Relaxed structures from a DFT study of Er in place of Li at the 180° domain wall on (11-20) in R3c LiNbO3

They can include metastable forms and reference structures, such as a clean host or a free molecule. Learned potentials proposed many of the starting structures, and made any amorphous part.

The defect with the wall at one place (ErLi43Nb44O132, charge +2), relaxed in r2SCAN+rVV10:
220
Lattice="9.2254 2.9541 0 -9.2254 5.9081 0 4.6119 1.4767 28.1051" pbc="T T T"
O -1.556 2.235 0.309
O -6.174 5.204 0.309
O 3.071 4.886 0.354
O -1.543 7.835 0.353
O 3.155 2.035 0.639
O -1.452 4.981 0.637
Nb -2.814 3.521 1.335
Nb 4.111 3.515 1.272
Li 0.206 3.566 1.349
Li 7.061 3.561 1.318
Nb -7.413 6.454 1.32
Li -4.421 6.52 1.34
Nb -0.512 6.47 1.283
Li 2.46 6.523 1.323
O 5.48 4.978 1.968
O 0.86 7.925 1.965
O 5.467 2.264 2.212
O 0.857 5.222 2.211
O 0.88 1.921 2.271
O -3.735 4.886 2.271
O -1.418 3.389 2.829
O -6.033 6.342 2.836
O 3.187 3.743 2.933
O -1.431 6.688 2.935
O 7.791 3.495 3.166
O 3.182 6.454 3.171
Nb -0.52 2.025 3.825
Li 2.488 2.069 3.819
Nb -5.14 4.984 3.842
Li -2.126 5.021 3.832
Li 4.763 4.986 3.847
Li 0.154 7.937 3.845
Nb 1.784 4.982 3.851
Nb -2.835 7.942 3.853
O 0.88 3.483 4.506
O -3.734 6.439 4.51
O 0.878 0.765 4.735
O -3.731 3.726 4.734
O 5.513 3.395 4.829
O 0.904 6.348 4.83
O 3.209 4.868 5.388
O -1.404 7.824 5.384
O -1.424 2.248 5.477
O -6.039 5.199 5.488
O 3.184 2.005 5.709
O -1.426 4.961 5.709
Nb -2.825 3.497 6.377
Li 0.183 3.543 6.387
Nb 4.087 3.503 6.369
Li 7.073 3.506 6.372
Nb -7.446 6.458 6.378
Li -4.422 6.501 6.392
Nb -0.524 6.461 6.362
Li 2.46 6.457 6.371
O 5.487 4.973 7.047
O 0.874 7.929 7.05
O 5.492 2.264 7.283
O 0.879 5.215 7.281
O 0.888 1.911 7.384
O -3.723 4.861 7.386
O -1.427 3.4 7.948
O -6.041 6.358 7.95
O 3.161 3.741 8.007
O -1.452 6.694 8.001
O 7.785 3.497 8.249
O 3.174 6.449 8.252
Nb -0.498 2.032 8.887
Li 2.501 2.091 8.875
Nb -5.112 4.993 8.877
Li -2.103 5.042 8.868
Nb 1.799 4.992 8.94
Li 4.755 5.037 8.892
Nb -2.805 7.941 8.946
Li 0.146 7.994 8.899
O 0.853 3.506 9.578
O -3.759 6.455 9.579
O 5.378 3.405 9.862
O 9.977 3.717 9.908
O 0.764 6.362 9.858
O 5.364 6.663 9.908
O 3.078 4.834 10.507
O 7.702 5.151 10.547
O -1.532 7.788 10.499
O 3.091 8.108 10.542
O 2.983 2.097 10.826
O -1.63 5.048 10.827
Nb -2.597 3.548 11.396
Nb -7.197 6.501 11.409
Li 1.353 3.539 11.505
Li 8.291 3.503 11.488
Nb 4.329 3.593 11.468
Li -3.269 6.49 11.514
Nb -0.276 6.536 11.478
Li 3.668 6.463 11.489
O 0.651 8.032 12.149
O 5.266 5.076 12.153
O 0.682 1.896 12.402
O -3.931 4.835 12.407
O 5.236 2.219 12.471
O 0.638 5.165 12.454
O 2.939 3.701 13.026
O -1.678 6.662 13.014
O -1.694 3.346 13.138
O -6.297 6.293 13.129
O 7.571 3.606 13.367
O 2.955 6.548 13.361
Li 3.645 2.075 13.966
Li -1.001 5.021 13.954
Nb 2.046 5.05 14.001
Li 5.949 5.091 14.001
Nb 8.937 5.121 13.969
Nb -2.583 8.017 13.984
Li 1.327 8.027 14.001
Nb 4.333 8.045 13.988
O 0.607 3.638 14.708
O -4.012 6.585 14.689
O 5.254 3.422 14.938
O 0.607 6.332 14.88
O 9.829 3.758 15.016
O 5.202 6.676 15.049
O 7.519 5.201 15.632
O 2.909 8.144 15.591
O 2.903 4.862 15.686
O -1.745 7.79 15.662
O 2.94 2.177 15.884
O -1.735 5.099 15.909
Nb 11.236 3.62 16.444
Li 8.237 3.533 16.535
Nb -0.348 6.447 16.475
Nb 6.563 6.501 16.537
Li 1.343 3.629 16.581
Nb 4.351 3.597 16.559
Li 3.548 6.543 16.6
Li -3.332 6.566 16.569
O 0.538 8.076 17.077
O 5.197 5.127 17.292
O 9.831 4.874 17.549
O 5.171 7.855 17.514
O 5.209 2.265 17.573
O 0.602 5.264 17.577
O 2.903 3.704 18.159
O -1.654 6.733 18.183
O 2.783 9.273 18.216
O 7.478 6.405 18.252
O 7.598 3.606 18.494
O 2.79 6.616 18.548
Li 3.588 2.091 19.145
Nb 8.832 5.202 19.097
Nb 6.62 2.127 19.166
Nb 2.029 4.968 19.205
Li -1.032 5.146 19.218
Li 5.844 5.119 19.216
Nb 4.314 8.043 19.154
Er 1.028 8.051 19.17
O 0.597 3.67 19.837
O -4.045 6.617 19.819
O 5.23 3.417 20.075
O 0.544 6.213 20.155
O 5.134 6.72 20.169
O 9.739 3.914 20.26
O 7.441 5.26 20.704
O -1.614 7.855 20.749
O 2.779 8.245 20.697
O 2.937 4.887 20.82
O 2.91 2.192 21.066
O -1.77 5.141 21.089
Li 8.223 3.666 21.703
Li 3.581 6.604 21.729
Li 1.306 3.603 21.771
Nb 4.36 3.586 21.751
Nb 11.233 3.704 21.841
Li -3.347 6.508 21.752
Nb 6.609 6.561 21.778
Nb -0.353 6.507 21.887
O 5.224 5.11 22.419
O 0.621 8.041 22.358
O 5.167 7.817 22.64
O 5.233 2.235 22.702
O 9.834 4.886 22.685
O 0.592 5.161 22.76
O 2.919 3.732 23.284
O -1.729 6.672 23.297
O 7.539 6.358 23.391
O 2.938 9.337 23.419
O 7.543 3.627 23.61
O 2.902 6.593 23.627
Li 3.664 2.152 24.314
Nb 6.62 2.176 24.339
Li 5.912 5.044 24.324
Li -0.962 5.066 24.339
Nb 2.053 5.071 24.311
Li 1.327 7.967 24.326
Nb 4.341 8.014 24.337
Nb 8.927 5.073 24.372
O 0.643 3.604 24.983
O -3.964 6.553 24.962
O 5.237 3.347 25.183
O 0.622 6.304 25.197
O 9.851 3.706 25.3
O 5.244 6.66 25.297
O 2.989 4.838 25.921
O 7.542 5.168 25.857
O -1.63 7.795 25.91
O 2.935 8.125 25.856
O 12.187 5.077 26.166
O 7.571 8.031 26.176
Li 1.369 3.52 26.841
Li 8.255 3.529 26.819
Li -3.231 6.474 26.828
Li 3.627 6.49 26.807
Nb 2.023 9.502 26.841
Nb 4.316 3.557 26.926
Nb -0.268 6.511 26.889
Nb 6.622 6.561 26.861
O 5.288 5.051 27.497
O 0.672 8.013 27.498
O 5.39 2.204 27.774
O 10.002 4.841 27.819
O 0.779 5.161 27.783
O 5.386 7.791 27.812

The defect with the wall at one place (ErLi43Nb44O132, charge +2), relaxed in r2SCAN+rVV10:
220
Lattice="9.2254 2.9541 0 -9.2254 5.9081 0 4.6119 1.4767 28.1051" pbc="T T T"
O -1.58 2.284 0.292
O 3.022 4.92 0.33
O -6.195 5.237 0.283
O -1.593 7.871 0.326
O 3.128 2.07 0.611
O -1.485 5.021 0.61
Nb 4.096 3.57 1.179
Nb -0.53 6.524 1.192
Nb 1.775 0.58 1.263
Nb -2.83 3.523 1.252
Li 0.146 3.579 1.289
Li 7.055 3.608 1.272
Li -4.456 6.535 1.298
Li 2.433 6.568 1.271
O 5.458 4.996 1.937
O 0.848 7.948 1.933
O 0.861 1.953 2.239
O 5.429 2.283 2.191
O 0.816 5.222 2.186
O -3.737 4.899 2.256
O -1.44 3.417 2.81
O -6.048 6.364 2.798
O 3.192 3.772 2.922
O -1.43 6.733 2.913
O 7.768 3.525 3.144
O 3.153 6.466 3.15
Li 2.5 2.096 3.737
Li -2.146 5.042 3.749
Nb -0.547 2.067 3.785
Nb -5.143 5.009 3.767
Nb 1.787 4.95 3.752
Li 4.775 4.98 3.785
Nb -2.834 7.934 3.772
Li 0.171 7.952 3.785
O 0.892 3.481 4.492
O -3.714 6.441 4.473
O 0.892 0.785 4.664
O -3.755 3.695 4.723
O 5.522 3.395 4.833
O 0.895 6.313 4.8
O 3.205 4.871 5.415
O -5.981 5.236 5.446
O -1.409 7.835 5.375
O -1.403 2.256 5.47
O 3.233 2.018 5.693
O -1.442 4.941 5.668
Nb -0.511 6.451 6.228
Nb 1.847 0.67 6.259
Nb -2.852 3.52 6.343
Nb 4.161 3.57 6.321
Li 2.488 6.538 6.319
Li 0.156 3.488 6.364
Li 7.174 3.528 6.383
Li -4.395 6.457 6.353
O 0.961 7.904 6.861
O 5.528 4.944 7.076
O 5.553 2.217 7.298
O 0.892 5.198 7.334
O 0.897 1.854 7.362
O -3.709 4.852 7.358
O -1.404 3.414 7.943
O 3.247 3.667 8.035
O -6.072 6.292 7.967
O -1.285 6.707 8
O 7.934 3.455 8.333
O 3.126 6.466 8.278
Nb 1.891 4.869 8.881
Nb -5.121 4.99 8.949
Li -2.09 5.025 8.929
Nb -2.815 7.937 8.937
Li 2.531 1.97 9.002
Nb -0.53 2.15 8.989
Li 4.881 4.952 9
Er 0.47 7.928 8.954
O 0.902 3.447 9.621
O -3.682 6.409 9.603
O 10.18 3.858 9.939
O 5.494 6.654 9.859
O 5.59 3.352 9.953
O 0.985 6.158 10.044
O 3.283 4.812 10.488
O -1.281 7.734 10.48
O 3.112 8.125 10.533
O 7.787 5.184 10.604
O -1.411 4.925 10.849
O 3.269 1.976 10.873
Li 7.144 3.467 11.513
Li 2.501 6.405 11.487
Li -4.38 6.517 11.535
Nb 6.365 6.485 11.535
Li 0.193 3.514 11.555
Nb 4.115 3.51 11.562
Nb -0.509 6.367 11.625
Nb 11.077 3.564 11.671
O 0.877 7.938 12.144
O 5.5 4.962 12.203
O 5.557 2.254 12.424
O 0.907 1.956 12.544
O -3.735 4.883 12.486
O 0.891 5.185 12.468
O -1.42 3.385 13.068
O -5.998 6.353 13.081
O 3.185 3.713 13.175
O -1.44 6.642 13.202
O 7.821 3.478 13.411
O 3.181 6.444 13.394
Li 2.461 2.052 14.122
Nb 6.383 2.057 14.121
Li -2.166 4.965 14.098
Li 4.81 5.026 14.108
Nb 8.671 4.999 14.095
Nb 4.105 7.895 14.123
Li 0.173 8.011 14.11
Nb 1.797 4.998 14.155
O -3.763 6.472 14.746
O 0.856 3.513 14.767
O 10.102 3.766 14.98
O 5.487 6.723 14.966
O 5.48 3.412 15.081
O 0.873 6.365 15.084
O 3.182 4.903 15.641
O -1.437 7.854 15.639
O 7.735 5.233 15.704
O 3.129 8.184 15.694
O -1.463 4.994 15.948
O 3.153 2.04 15.959
Nb 4.101 3.51 16.644
Li 0.129 3.596 16.624
Li 7.097 3.58 16.591
Nb -0.525 6.477 16.624
Li 2.469 6.542 16.602
Li -4.497 6.551 16.611
Nb 10.992 3.559 16.672
Nb 6.407 6.513 16.709
O 5.435 5.02 17.281
O 0.825 7.966 17.282
O 5.338 2.28 17.595
O 9.945 4.91 17.566
O 0.721 5.23 17.602
O 5.334 7.867 17.558
O 3.041 3.708 18.243
O 7.668 6.359 18.197
O -1.571 6.667 18.241
O 3.06 9.299 18.197
O 7.564 3.613 18.526
O 2.956 6.56 18.527
Li 3.652 2.071 19.211
Nb 6.623 2.124 19.17
Li -0.95 5.033 19.207
Li 5.905 5.027 19.237
Nb 2.001 5.079 19.16
Nb 8.925 5.073 19.223
Li 1.308 7.982 19.228
Nb 4.299 8.048 19.207
O 0.631 3.617 19.856
O -3.974 6.577 19.853
O 5.255 3.372 20.099
O 0.645 6.33 20.1
O 9.847 3.709 20.159
O 5.232 6.673 20.159
O 7.53 5.205 20.718
O 2.919 8.16 20.724
O 2.925 4.851 20.821
O -1.683 7.814 20.823
O 2.929 2.14 21.059
O -1.681 5.099 21.054
Li 1.349 3.607 21.734
Nb 4.327 3.611 21.738
Li 8.237 3.573 21.721
Nb 11.251 3.609 21.73
Li 3.624 6.524 21.707
Li -3.267 6.564 21.733
Nb -0.279 6.56 21.741
Nb 6.631 6.569 21.713
O 5.231 5.112 22.393
O 0.62 8.063 22.398
O 9.842 4.868 22.623
O 5.233 7.829 22.623
O 5.208 2.246 22.718
O 0.598 5.199 22.717
O 2.903 3.726 23.277
O -1.709 6.678 23.273
O 7.535 6.346 23.366
O 2.924 9.303 23.377
O 7.537 3.633 23.597
O 2.927 6.589 23.597
Nb 6.634 2.132 24.25
Li 3.651 2.137 24.26
Li -0.963 5.088 24.261
Nb 2.024 5.091 24.258
Li 5.928 5.051 24.275
Nb 8.936 5.097 24.265
Li 1.307 8.001 24.28
Nb 4.332 8.044 24.266
O 0.623 3.621 24.935
O -3.989 6.573 24.938
O 5.231 3.379 25.17
O 0.619 6.33 25.172
O 9.834 3.733 25.274
O 5.223 6.683 25.272
O 7.537 5.194 25.837
O 2.926 8.144 25.838
O 2.948 4.853 25.896
O -1.663 7.808 25.889
O 12.162 5.099 26.141
O 7.55 8.052 26.138
Li 1.355 3.557 26.78
Nb 4.312 3.601 26.829
Li 8.213 3.551 26.756
Nb 11.223 3.601 26.766
Li -3.261 6.508 26.788
Li 3.609 6.503 26.764
Nb -0.31 6.561 26.834
Nb 6.608 6.562 26.776
O 5.257 5.089 27.466
O 0.644 8.047 27.467
O 5.347 2.232 27.748
O 9.972 4.885 27.797
O 0.733 5.189 27.751
O 5.358 7.832 27.796

The defect with the wall at one place (ErLi43Nb44O132, charge +2), relaxed in r2SCAN+rVV10:
220
Lattice="9.2254 2.9541 0 -9.2254 5.9081 0 4.6119 1.4767 28.1051" pbc="T T T"
O -1.586 2.275 0.303
O 3.03 4.91 0.343
O -6.198 5.226 0.304
O -1.582 7.863 0.344
O 3.123 2.056 0.623
O -1.489 5.01 0.625
Nb 4.081 3.55 1.223
Nb -0.526 6.502 1.22
Nb -2.833 3.514 1.278
Li 0.168 3.58 1.309
Li 7.036 3.592 1.284
Nb -7.443 6.466 1.279
Li -4.445 6.532 1.312
Li 2.427 6.543 1.288
O 5.452 4.991 1.954
O 0.84 7.946 1.956
O 5.428 2.275 2.201
O 0.817 5.231 2.203
O 0.853 1.941 2.263
O -3.759 4.894 2.264
O -1.449 3.413 2.824
O -6.06 6.367 2.824
O 3.168 3.768 2.922
O -1.444 6.725 2.923
O 7.759 3.522 3.151
O 3.149 6.474 3.154
Nb -0.539 2.054 3.775
Li 2.473 2.095 3.784
Nb -5.154 5.008 3.783
Li -2.14 5.049 3.784
Nb 1.767 4.982 3.807
Li 4.744 4.983 3.811
Nb -2.843 7.932 3.799
Li 0.133 7.933 3.812
O 0.87 3.487 4.49
O -3.743 6.444 4.492
O 0.849 0.762 4.717
O -3.761 3.722 4.723
O 5.505 3.398 4.823
O 0.893 6.352 4.826
O 3.197 4.878 5.381
O -1.417 7.835 5.381
O -1.426 2.266 5.471
O -6.043 5.222 5.471
O 3.166 2.017 5.696
O -1.441 4.972 5.691
Nb -2.825 3.485 6.32
Li 0.182 3.544 6.345
Nb 4.098 3.514 6.312
Li 7.071 3.514 6.345
Nb -7.455 6.448 6.323
Li -4.426 6.502 6.348
Nb -0.527 6.475 6.32
Li 2.459 6.473 6.336
O 5.49 4.978 7.035
O 0.873 7.931 7.038
O 5.482 2.26 7.278
O 0.876 5.203 7.273
O 0.878 1.918 7.361
O -3.723 4.862 7.375
O -1.434 3.421 7.945
O -6.053 6.364 7.941
O 3.182 3.744 8
O -1.452 6.696 7.99
O 3.177 6.448 8.245
O 7.778 3.51 8.251
Nb -0.497 2.059 8.835
Li 2.496 2.095 8.824
Nb -5.104 5.008 8.815
Li -2.128 5.034 8.842
Nb 1.827 4.955 8.888
Li 4.763 5.021 8.861
Nb -2.794 7.919 8.912
Li 0.164 7.994 8.878
O 0.858 3.502 9.582
O -3.766 6.448 9.569
O 0.763 6.336 9.814
O 5.395 3.413 9.864
O 10.009 3.746 9.856
O 5.377 6.647 9.899
O 3.085 4.831 10.53
O -1.553 7.774 10.485
O 3.115 8.112 10.523
O 7.715 5.161 10.552
O 3.006 2.119 10.807
O -1.668 5.042 10.829
Nb -7.191 6.5 11.316
Nb 4.34 3.568 11.438
Nb -0.349 6.4 11.358
Nb 6.553 6.415 11.385
Li 1.366 3.546 11.512
Li 8.289 3.462 11.465
Li -3.321 6.483 11.509
Li 3.537 6.471 11.528
O 0.635 8.038 11.96
O 5.285 5.073 12.195
O -3.97 4.829 12.421
O 0.688 1.856 12.46
O 5.257 2.227 12.471
O 0.656 5.231 12.478
O 2.955 3.683 13.048
O -1.681 3.406 13.141
O -6.372 6.265 13.12
O -1.596 6.719 13.05
O 7.661 3.567 13.386
O 2.841 6.58 13.446
Li 3.616 2.046 14.02
Nb 8.865 5.192 13.973
Nb -2.584 8.021 14.033
Nb 4.353 8.023 14.035
Nb 2.053 4.945 14.089
Li -1.004 5.115 14.093
Li 5.892 5.112 14.113
Er 1.073 8.041 14.055
O 0.641 3.643 14.738
O -4.002 6.587 14.708
O 5.276 3.403 14.968
O 0.58 6.201 15.049
O 5.156 6.692 15.074
O 9.768 3.884 15.168
O 7.476 5.238 15.596
O -1.611 7.818 15.64
O 2.811 8.22 15.601
O 2.953 4.864 15.718
O 2.944 2.176 15.953
O -1.742 5.122 15.977
Nb 4.381 3.58 16.63
Li 8.24 3.637 16.584
Li -3.324 6.508 16.628
Li 3.598 6.585 16.617
Li 1.324 3.601 16.659
Nb 11.253 3.689 16.71
Nb 6.629 6.542 16.653
Nb -0.334 6.5 16.762
O 5.235 5.102 17.308
O 0.623 8.033 17.251
O 5.19 7.821 17.529
O 5.241 2.231 17.598
O 9.855 4.893 17.577
O 0.599 5.156 17.656
O 2.936 3.727 18.189
O -1.715 6.666 18.201
O 7.533 6.347 18.282
O 2.927 9.325 18.31
O 7.54 3.624 18.511
O 2.903 6.591 18.524
Li 3.649 2.123 19.21
Nb 6.632 2.15 19.218
Li -0.975 5.04 19.233
Nb 2.06 5.057 19.196
Li 5.935 5.064 19.203
Nb 8.947 5.065 19.243
Li 1.34 7.989 19.202
Nb 4.353 8.007 19.209
O 0.622 3.621 19.875
O -3.989 6.574 19.852
O 5.221 3.377 20.079
O 0.607 6.335 20.087
O 9.834 3.707 20.181
O 5.228 6.664 20.178
O 2.938 4.872 20.837
O 7.524 5.192 20.753
O -1.68 7.828 20.826
O 2.92 8.146 20.752
O 2.918 2.146 21.074
O -1.699 5.1 21.082
Li -3.269 6.518 21.75
Nb -0.257 6.532 21.749
Li 3.644 6.535 21.744
Nb 2.046 9.489 21.743
Li 1.345 3.568 21.759
Nb 4.338 3.58 21.767
Li 8.268 3.576 21.756
Nb 6.648 6.545 21.757
O 5.238 5.09 22.407
O 0.624 8.051 22.407
O 9.838 4.853 22.645
O 5.224 7.802 22.645
O 5.225 2.227 22.715
O 0.613 5.18 22.719
O 2.917 3.72 23.283
O -1.699 6.677 23.283
O 7.545 6.348 23.397
O 2.933 9.301 23.394
O 7.535 3.629 23.62
O 2.923 6.58 23.617
Li 3.652 2.123 24.291
Li 5.934 5.03 24.305
Li -0.959 5.082 24.285
Nb 2.031 5.078 24.283
Nb 8.952 5.074 24.291
Nb -2.576 8.026 24.278
Li 1.315 7.991 24.301
Nb 4.331 8.031 24.297
O -3.978 6.565 24.949
O 0.636 3.609 24.951
O 5.228 3.36 25.184
O 0.619 6.315 25.184
O 9.839 3.714 25.292
O 5.225 6.67 25.292
O 2.959 4.847 25.909
O 7.541 5.184 25.855
O -1.653 7.801 25.91
O 2.929 8.138 25.854
O 12.164 5.091 26.157
O 7.551 8.046 26.155
Li 1.352 3.535 26.808
Li 8.228 3.546 26.785
Nb 11.227 3.599 26.805
Li -3.262 6.491 26.807
Li 3.617 6.5 26.785
Nb 6.617 6.55 26.799
Nb 4.316 3.586 26.852
Nb -0.299 6.541 26.853
O 5.262 5.075 27.484
O 0.65 8.026 27.485
O 5.348 2.22 27.766
O 9.973 4.862 27.812
O 0.733 5.173 27.765
O 5.359 7.819 27.813

The defect with the wall at one place (ErLi43Nb44O132, charge +2), relaxed in r2SCAN+rVV10:
220
Lattice="9.2254 2.9541 0 -9.2254 5.9081 0 4.6119 1.4767 28.1051" pbc="T T T"
O -1.578 2.268 0.297
O 3.033 4.91 0.344
O -6.19 5.221 0.297
O -1.58 7.863 0.345
O 3.126 2.055 0.621
O -1.486 5.009 0.622
Nb 4.082 3.549 1.224
Nb -0.529 6.502 1.224
Nb -2.832 3.52 1.289
Li 0.16 3.575 1.312
Li 7.042 3.595 1.286
Nb -7.445 6.476 1.29
Li -4.452 6.528 1.313
Li 2.429 6.549 1.287
O 5.456 4.986 1.95
O 0.844 7.941 1.95
O 5.423 2.273 2.203
O 0.812 5.228 2.203
O 0.854 1.938 2.254
O -3.758 4.892 2.255
O -1.444 3.412 2.816
O -6.056 6.367 2.816
O 3.168 3.772 2.926
O -1.444 6.727 2.927
O 7.753 3.519 3.154
O 3.143 6.472 3.154
Nb -0.551 2.052 3.796
Li 2.471 2.092 3.788
Nb -5.163 5.006 3.797
Li -2.141 5.046 3.787
Nb 1.761 4.984 3.802
Li 4.752 4.989 3.806
Nb -2.854 7.937 3.801
Li 0.138 7.942 3.803
O 0.868 3.49 4.487
O -3.746 6.445 4.491
O 0.848 0.765 4.708
O -3.764 3.723 4.712
O 5.492 3.394 4.832
O 0.88 6.349 4.833
O 3.18 4.894 5.396
O -1.433 7.849 5.396
O -1.433 2.277 5.46
O -6.05 5.23 5.459
O 3.163 2.03 5.702
O -1.448 4.985 5.699
Nb 1.745 0.576 6.341
Nb -2.863 3.531 6.342
Li 0.136 3.534 6.342
Nb 4.077 3.54 6.319
Li 7.063 3.561 6.34
Nb -0.535 6.497 6.316
Li 2.457 6.512 6.341
Li -4.473 6.487 6.353
O 5.496 4.973 7.032
O 0.881 7.928 7.038
O 0.868 1.934 7.344
O 5.478 2.246 7.288
O 0.865 5.185 7.28
O -3.735 4.874 7.362
O -1.43 3.417 7.928
O -6.045 6.366 7.918
O 3.208 3.739 8.031
O -1.42 6.693 8.018
O 7.78 3.509 8.252
O 3.169 6.448 8.26
Li 2.475 2.072 8.848
Nb -0.546 2.068 8.874
Nb -5.171 5.022 8.878
Li -2.161 5.014 8.868
Nb 1.789 4.956 8.874
Li 4.778 5.008 8.873
Nb -2.807 7.91 8.877
Li 0.196 7.971 8.914
O 0.88 3.485 9.6
O -3.729 6.435 9.571
O 10.104 3.767 9.781
O 5.457 6.667 9.839
O 5.513 3.392 9.935
O 0.874 6.308 9.9
O 3.194 4.871 10.528
O -1.437 7.816 10.481
O 3.187 8.21 10.547
O 7.769 5.23 10.565
O 3.195 2.033 10.8
O -1.488 4.959 10.791
Nb 1.848 0.711 11.389
Li 7.232 3.531 11.432
Nb 4.215 3.568 11.411
Nb -0.483 6.44 11.377
Li -4.389 6.513 11.413
Li 2.484 6.548 11.415
Nb 6.402 6.473 11.432
Li 0.17 3.555 11.461
O 0.864 7.958 11.921
O 5.48 4.984 12.184
O -3.891 4.863 12.427
O 0.728 1.87 12.464
O 5.391 2.222 12.467
O 0.749 5.233 12.483
O -1.528 3.44 13.075
O 3.118 3.652 13.099
O -6.289 6.268 13.12
O -1.385 6.752 13.115
O 7.68 3.557 13.398
O 2.858 6.564 13.459
Nb 2.048 4.895 14.02
Nb -2.61 8.004 14.02
Nb 4.324 8.003 14.049
Li 3.641 2.006 14.067
Li -0.927 5.11 14.118
Nb 8.796 5.171 14.066
Er 1.056 7.985 14.055
Li 5.81 5.048 14.154
O 0.678 3.596 14.737
O -3.967 6.549 14.707
O 5.32 3.357 14.998
O 0.621 6.161 15.089
O 5.162 6.664 15.059
O 9.792 3.843 15.166
O 7.472 5.23 15.576
O 2.824 8.194 15.589
O 2.963 4.825 15.691
O -1.596 7.782 15.652
O 2.967 2.14 15.951
O -1.723 5.093 15.969
Nb 4.361 3.583 16.642
Li 8.222 3.595 16.601
Li -3.308 6.533 16.635
Li 3.549 6.544 16.599
Li 1.341 3.622 16.654
Nb 11.253 3.676 16.71
Nb 6.601 6.573 16.679
Nb -0.33 6.504 16.763
O 5.241 5.091 17.309
O 0.637 8.023 17.269
O 5.2 7.812 17.519
O 5.23 2.228 17.612
O 9.862 4.882 17.567
O 0.588 5.145 17.675
O 2.93 3.718 18.184
O -1.723 6.652 18.204
O 7.537 6.337 18.269
O 2.933 9.311 18.307
O 7.542 3.615 18.508
O 2.908 6.578 18.518
Li 3.654 2.118 19.208
Nb 6.63 2.141 19.218
Li -0.963 5.036 19.233
Li 5.939 5.043 19.211
Nb 8.955 5.048 19.244
Nb 2.05 5.054 19.198
Li 1.341 7.977 19.21
Nb 4.345 7.998 19.223
O 0.623 3.604 19.878
O -3.988 6.557 19.852
O 5.221 3.365 20.082
O 0.611 6.327 20.091
O 9.84 3.693 20.174
O 5.232 6.654 20.168
O 7.528 5.186 20.744
O 2.926 8.137 20.748
O 2.937 4.864 20.833
O -1.679 7.822 20.824
O 2.919 2.135 21.071
O -1.696 5.092 21.078
Li 1.347 3.562 21.766
Nb 4.336 3.572 21.774
Li 8.266 3.569 21.759
Li -3.263 6.512 21.757
Nb -0.259 6.525 21.757
Li 3.643 6.524 21.751
Nb 6.653 6.539 21.759
Nb 2.047 9.485 21.752
O 5.242 5.084 22.403
O 0.629 8.044 22.406
O 9.842 4.84 22.642
O 5.227 7.792 22.641
O 5.226 2.219 22.714
O 0.613 5.173 22.718
O 2.917 3.716 23.279
O -1.699 6.673 23.279
O 7.553 6.344 23.392
O 2.941 9.298 23.392
O 7.536 3.626 23.618
O 2.925 6.577 23.617
Li 3.657 2.125 24.295
Li 5.933 5.018 24.31
Li -0.954 5.083 24.289
Nb 2.032 5.077 24.291
Nb 8.955 5.065 24.296
Nb -2.575 8.025 24.286
Li 1.313 7.977 24.306
Nb 4.338 8.021 24.299
O -3.971 6.553 24.949
O 0.643 3.598 24.951
O 5.231 3.348 25.182
O 0.621 6.302 25.182
O 9.844 3.705 25.289
O 5.231 6.66 25.288
O 2.969 4.842 25.906
O 7.547 5.18 25.853
O -1.643 7.796 25.906
O 2.935 8.134 25.852
O 12.166 5.085 26.156
O 7.553 8.04 26.154
Li 1.36 3.528 26.813
Li 8.232 3.541 26.787
Li -3.254 6.483 26.813
Li 3.621 6.494 26.789
Nb 6.619 6.548 26.803
Nb 2.005 9.502 26.805
Nb 4.319 3.576 26.864
Nb -0.297 6.53 26.868
O 5.269 5.068 27.483
O 0.657 8.021 27.484
O 5.358 2.211 27.762
O 9.974 4.856 27.811
O 0.744 5.165 27.761
O 5.36 7.811 27.81
